Relaxed surfaces of K2SiMgS4 (P4/nbm)

Miller indices refer to the conventional cell with roughly a = 7.8 Å, c = 6.3 Å. A slab's termination, or an adsorbate's site, needn't be the most stable one. Unless it was free, the lattice is the bulk crystal's, which may come from another functional.

A (110) slab (8 K, 4 Mg, 16 S and 4 Si atoms), relaxed in r2SCAN+rVV10:
32
Lattice="6.2592 0 0 0 10.8842 0 0 0 26.4442" pbc="T T F"
K 0 5.442 8.066
K 3.13 0 8.17
S 5.104 2.621 8.728
S 1.155 8.264 8.728
Mg 3.262 2.791 10.404
Mg 2.997 8.093 10.404
Si 0.112 2.675 10.486
S 1.436 4.384 10.504
S 4.823 6.5 10.504
Si 6.147 8.209 10.486
S 1.505 1.05 10.554
S 4.755 9.834 10.554
S 4.96 2.718 12.111
S 1.3 8.166 12.111
K 0 0 13.233
K 3.13 0 13.208
K 0 5.442 13.211
K 3.13 5.442 13.236
S 1.3 2.724 14.333
S 4.96 8.16 14.333
S 4.823 1.058 15.94
S 4.755 4.392 15.89
S 1.505 6.493 15.89
S 1.436 9.826 15.94
Mg 2.997 2.651 16.04
Si 6.147 2.767 15.959
Si 0.112 8.117 15.959
Mg 3.262 8.233 16.04
S 1.155 2.821 17.716
S 5.104 8.063 17.716
K 3.13 5.442 18.274
K 0 0 18.379

A (101) slab (12 K, 6 Mg, 24 S and 6 Si atoms), relaxed in r2SCAN+rVV10:
48
Lattice="7.6963 0 0 0 9.9202 0 0 0 28.9387" pbc="T T F"
K 6.11 6.84 7.499
K 1.337 1.707 7.62
S 1.247 5.117 7.85
S 6.455 0.002 8.273
S 2.146 8.447 8.852
S 5.268 4.112 9.028
Mg 5.247 1.69 9.319
Si 1.364 6.552 9.305
Mg 0.204 9.243 10.326
S 3.001 2.06 10.362
S 7.26 6.833 10.41
K 0.192 3.696 10.683
Si 3.995 3.93 10.688
K 4.542 8.416 10.704
S 2.687 5.677 11.007
S 6.518 1.037 11.523
S 4.988 3.992 12.594
S 1.179 9.153 12.824
K 3.809 0.856 13.206
Si 0.064 0.963 13.281
Mg 3.754 5.943 13.295
K 7.625 5.926 13.325
S 1.255 2.769 13.545
S 5 7.92 13.87
S 6.544 0.942 15.068
S 2.593 6.093 15.394
Mg 0.094 2.92 15.644
K 3.92 2.936 15.614
Si 3.784 7.899 15.658
K 0.039 8.007 15.733
S 2.669 9.63 16.115
S 6.556 4.87 16.345
S 5.027 7.826 17.416
S 1.161 3.185 17.932
K 7.003 0.446 18.235
Si 7.549 4.932 18.251
K 3.656 5.166 18.256
S 4.284 2.029 18.528
S 0.848 6.803 18.577
Mg 3.644 9.539 18.613
Si 2.484 2.31 19.633
Mg 6.297 7.172 19.62
S 6.276 4.75 19.911
S 1.702 0.415 20.087
S 5.089 8.861 20.665
S 2.601 3.746 21.089
K 2.511 7.155 21.319
K 5.435 2.022 21.44

A (100) slab (8 K, 4 Mg, 16 S and 4 Si atoms), relaxed in r2SCAN+rVV10:
32
Lattice="6.2592 0 0 0 7.6963 0 0 0 29.4748" pbc="T T F"
S 4.988 2.558 7.742
S 1.271 5.138 7.742
Mg 3.13 3.848 8.698
Si 0 3.848 8.879
K 0 0 9.05
K 3.13 0 9.207
S 1.424 2.682 10.043
S 4.835 5.014 10.043
S 4.897 1.177 11.68
S 1.362 6.52 11.68
K 3.13 3.848 12.679
K 0 3.848 12.755
Si 0 0 12.875
Mg 3.13 0 12.899
S 1.366 1.2 14.044
S 4.894 6.497 14.044
S 4.894 2.648 15.431
S 1.366 5.048 15.431
Si 0 3.848 16.6
Mg 3.13 3.848 16.576
K 0 0 16.72
K 3.13 0 16.796
S 1.362 2.672 17.795
S 4.897 5.025 17.795
S 4.835 1.166 19.432
S 1.424 6.53 19.432
K 3.13 3.848 20.268
K 0 3.848 20.424
Si 0 0 20.595
Mg 3.13 0 20.777
S 1.271 1.29 21.733
S 4.988 6.407 21.733

A (311) slab (20 K, 10 Mg, 40 S and 10 Si atoms), relaxed in r2SCAN+rVV10 with the first 28 atoms held:
80
Lattice="9.9202 0 0 -1.9275 16.476 0 0 0 27.0216" pbc="T T F"
S 4.95 4.986 11.446
S 1.965 2.149 11.618
S 5.826 14.547 12.144
S 2.84 11.71 12.317
Mg 3.996 1.048 12.377
K 8.956 1.048 12.377
Mg 3.033 9.286 12.377
K 7.993 9.286 12.377
S 2.261 15.1 12.437
S -0.724 12.263 12.609
S 5.064 8.185 13.135
S 2.078 5.347 13.308
Si 2.022 3.195 13.511
K 6.982 3.195 13.511
Si 1.058 11.433 13.511
K 6.018 11.433 13.511
S 1.001 9.28 13.714
S 7.936 6.443 13.886
S 3.804 2.364 14.413
Mg 0.047 5.341 14.645
K 5.007 5.341 14.645
Mg -0.917 13.579 14.645
K 4.043 13.579 14.645
S -1.109 16.003 14.585
S 0.239 2.918 14.705
S 7.174 0.081 14.877
S 1.115 12.478 15.404
S 8.049 9.641 15.576
K 6.172 0.468 7.714
S 0.687 3.537 7.778
S 7.055 3.627 8.014
Mg 1.185 1.189 8.104
K 5.032 9.166 8.204
S 1.149 16.465 8.467
Si 8.889 3.008 8.937
S 8.25 13.331 8.871
S 8.969 0.872 9.142
K 4.195 2.699 9.2
S 4 14.448 9.341
S -0.276 10.09 9.539
Si 8.177 11.446 9.69
K 1.394 13.049 9.837
Mg 6.913 5.047 9.978
Mg 6.045 13.477 10.024
S 6.732 7.478 10.067
K 2.016 4.902 10.209
S 3.198 7.869 10.322
S 6.252 11.028 10.36
S 8.933 4.055 10.845
K -0.639 15.492 11.036
S 6.08 1.086 11.122
Si 4.991 7.12 11.266
K 0.015 7.163 11.261
Si 4.047 15.41 11.268
K 3.065 7.465 15.761
Si 8.009 7.508 15.756
Si 7.025 15.694 15.754
S 6.92 13.542 15.9
K 1.792 15.611 15.986
S 4.067 10.573 16.176
S 6.748 3.599 16.662
S -0.118 6.758 16.7
K 1.063 9.725 16.813
Mg 6.955 1.15 16.997
S 6.267 7.149 16.954
Mg 6.087 9.58 17.044
K 1.686 1.578 17.184
Si 4.823 3.181 17.331
S 3.356 4.537 17.483
S 9 0.179 17.68
K -1.115 11.928 17.821
S 4.031 13.755 17.879
Si 4.111 11.62 18.084
S 4.75 1.296 18.15
S 0.003 14.639 18.555
K 7.968 5.461 18.817
Mg 1.895 13.438 18.917
S 5.945 11 19.007
S 2.393 11.09 19.244
K 6.828 14.159 19.308

A (301) slab (20 K, 10 Mg, 40 S and 10 Si atoms), relaxed in r2SCAN+rVV10 with the first 30 atoms held:
80
Lattice="7.6963 0 0 0 20.2935 0 0 0 27.3982" pbc="T T F"
S 6.511 9.308 11.49
Mg 0 7.228 11.919
K 3.848 7.228 11.919
K 0 17.375 11.919
Si 3.848 17.375 11.919
S 6.511 5.148 12.347
S 1.185 11.838 12.528
S 2.663 15.66 12.497
S 5.033 2.057 12.677
Si 0 10.124 13.106
K 3.848 10.124 13.106
K 0 20.27 13.106
Mg 3.848 20.27 13.106
S 5.033 18.19 13.534
S 2.663 4.587 13.714
S 1.185 8.409 13.684
S 6.511 15.1 13.864
K 0 2.873 14.293
Si 3.848 2.873 14.293
Mg 0 13.02 14.293
K 3.848 13.02 14.293
S 6.511 10.939 14.721
S 2.663 1.158 14.871
S 1.185 17.63 14.901
S 5.033 7.849 15.051
K 0 5.769 15.479
Mg 3.848 5.769 15.479
Si 0 15.915 15.479
K 3.848 15.915 15.479
S 5.033 3.688 15.908
K 3.742 16.142 7.508
K 7.476 6.081 7.585
S 5.298 11.263 7.91
S 2.005 0.165 8.044
Mg 4.724 9.06 8.811
S 1.152 17.003 8.837
S 4.958 6.819 8.865
S 2.7 13.434 8.933
S 6.696 3.47 9.116
Si 1.194 18.991 9.285
Mg 0.467 1.581 9.43
K 0.26 11.166 9.468
Si 4.038 11.831 9.519
K 4.493 1.009 9.656
S 2.977 10.083 10.096
S 7.1 19.764 10.09
S 1.308 5.968 10.223
S 5.06 16.697 10.312
K 3.988 4.365 10.523
K 0.116 14.386 10.671
Mg 3.881 14.582 10.72
Si 0.092 4.321 10.81
S 5.182 12.633 11.178
S 2.611 19.081 11.303
S 1.331 2.643 11.387
S 2.517 10.354 16.012
S 1.237 14.209 16.095
S 6.362 0.364 16.22
Si 3.757 8.676 16.588
Mg 7.664 18.708 16.678
K 3.732 18.904 16.728
K 7.557 8.631 16.876
S 6.485 16.593 17.087
S 2.54 7.029 17.175
S 0.871 2.914 17.303
S 4.445 13.526 17.308
K 7.051 11.987 17.742
Si 7.506 1.165 17.879
K 3.589 1.831 17.93
Mg 3.381 11.415 17.969
Si 2.654 14.299 18.113
S 4.848 9.527 18.282
S 6.587 6.177 18.533
S 1.149 19.856 18.465
Mg 6.82 3.936 18.587
S 2.696 16.287 18.562
S 1.843 12.832 19.354
S 6.246 1.734 19.488
K 4.068 6.915 19.813
K 0.106 17.148 19.89

A (211) slab (16 K, 8 Mg, 32 S and 8 Si atoms), relaxed in r2SCAN+rVV10 with the first 32 atoms held:
64
Lattice="9.9202 0 0 2.0217 12.3917 0 0 0 26.1159" pbc="T T F"
K 1.011 1.416 10.796
Si 5.971 1.416 10.796
K 2.022 7.612 10.796
Mg 6.982 7.612 10.796
S 6.028 3.569 10.99
S 6.789 10.005 11.181
S 9.013 6.39 11.34
S 7.753 0.434 11.53
S 3.225 10.496 11.569
S 1.965 4.54 11.76
S 4.189 0.925 11.919
S 4.95 7.361 12.11
Mg 3.996 3.319 12.304
K 8.956 3.319 12.304
Si 5.007 9.515 12.304
K 9.967 9.515 12.304
Si 2.022 5.222 13.812
K 6.982 5.222 13.812
Mg 3.033 11.418 13.812
K 7.993 11.418 13.812
S 2.078 7.375 14.006
S 0.818 1.42 14.197
S 5.064 10.196 14.356
S 3.804 4.24 14.546
S 7.174 1.91 14.585
S 7.936 8.346 14.776
S 10.16 4.731 14.935
S 10.921 11.167 15.126
K 3.996 0.929 15.32
Si 8.956 0.929 15.32
K 5.007 7.125 15.32
Mg 9.967 7.125 15.32
K 6.081 3.509 7.673
K 7.362 9.593 7.828
S 2.248 12.289 8.014
S 3.81 9.059 8.132
Mg 1.145 3.986 8.167
S 10.623 6.342 8.173
S 3.074 2.831 8.414
Si 2.241 10.271 8.437
S 7.085 6.584 8.541
S 5.913 0.696 8.745
S 8.898 3.57 9.104
S 10.282 9.681 9.081
K 5.158 12.089 9.173
Si 8.925 5.718 9.283
Mg 10.04 12.133 9.254
K 4.06 5.631 9.369
K 2.969 9.105 16.747
Si 8.024 9.019 16.833
K 1.871 2.647 16.943
Mg 6.909 2.603 16.862
S 6.667 5.056 17.035
S 8.051 11.166 17.012
S 9.014 1.648 17.371
S 9.864 8.153 17.575
Si 4.788 4.465 17.679
S 3.955 11.905 17.702
S 6.326 8.394 17.943
Mg 5.884 10.75 17.949
S 3.219 5.678 17.984
S 4.781 2.448 18.102
K 9.587 5.143 18.288
K 10.868 11.227 18.443

A (221) slab (20 K, 10 Mg, 40 S and 10 Si atoms), relaxed in r2SCAN+rVV10 with the first 28 atoms held:
80
Lattice="10.8842 0 0 5.4421 13.6501 0 0 0 28.0372" pbc="T T F"
S 8.163 4.408 11.779
S 6.487 1.232 12.226
S 9.839 1.232 12.226
S 13.605 10.981 12.358
Si 2.721 2.486 12.771
Si 8.163 2.486 12.771
K 5.442 9.311 12.771
K 10.884 9.311 12.771
S 13.605 7.64 13.184
S 4.397 3.74 13.316
S 11.929 3.74 13.316
S 2.721 0.563 13.763
Mg 2.721 5.356 14.019
Mg 8.163 5.356 14.019
K 5.442 12.181 14.019
K 10.884 12.181 14.019
S 8.163 10.148 14.274
S 6.487 6.972 14.721
S 9.839 6.972 14.721
S 8.163 3.071 14.853
K 5.442 1.401 15.266
K 10.884 1.401 15.266
Si 8.163 8.226 15.266
Si 13.605 8.226 15.266
S 13.605 13.38 15.679
S 4.397 9.48 15.811
S 11.929 9.48 15.811
S 2.721 6.304 16.258
K 5.407 10.861 7.766
K 10.989 11.635 8.089
S 8.311 10.107 8.166
S 8.462 2.85 8.275
Si 8.359 4.855 8.427
S 6.609 5.94 8.406
S 10.019 6.077 8.469
Mg 8.26 7.764 8.898
S 13.814 12.221 9.196
K 10.78 0.64 9.325
Mg 13.59 7.452 9.483
S 11.977 9.213 9.702
S 4.445 9.057 9.861
K 5.351 3.277 10.006
S 2.785 5.304 10.101
K 11.097 3.667 10.261
Si 13.683 10.357 10.309
Si 8.23 10.495 10.297
S 2.659 1.888 10.687
S 6.519 11.719 10.759
S 9.889 11.694 10.935
S 8.179 8.549 11.178
Mg 8.214 13.307 11.538
Mg 13.559 13.271 11.475
K 5.408 6.27 11.556
K 10.956 6.413 11.649
K 10.812 4.298 16.388
K 5.477 4.442 16.482
Mg 8.112 11.054 16.499
Mg 13.651 11.091 16.563
S 2.705 2.163 16.859
S 6.437 12.667 17.102
S 8.225 8.824 17.35
S 9.807 12.643 17.279
Si 2.654 0.216 17.74
Si 8.085 0.355 17.729
K 10.671 7.045 17.776
S 8.099 5.408 17.936
K 5.533 7.435 18.031
S 6.439 1.655 18.176
S 9.792 1.498 18.335
Mg 8.178 3.26 18.554
K 10.988 10.072 18.713
S 13.396 12.141 18.841
Mg 2.624 2.947 19.139
S 11.75 4.634 19.568
S 4.275 4.772 19.632
Si 2.526 5.857 19.61
S 13.306 7.861 19.762
S 2.573 0.604 19.871
K 5.337 12.727 19.948
K 10.919 13.501 20.271
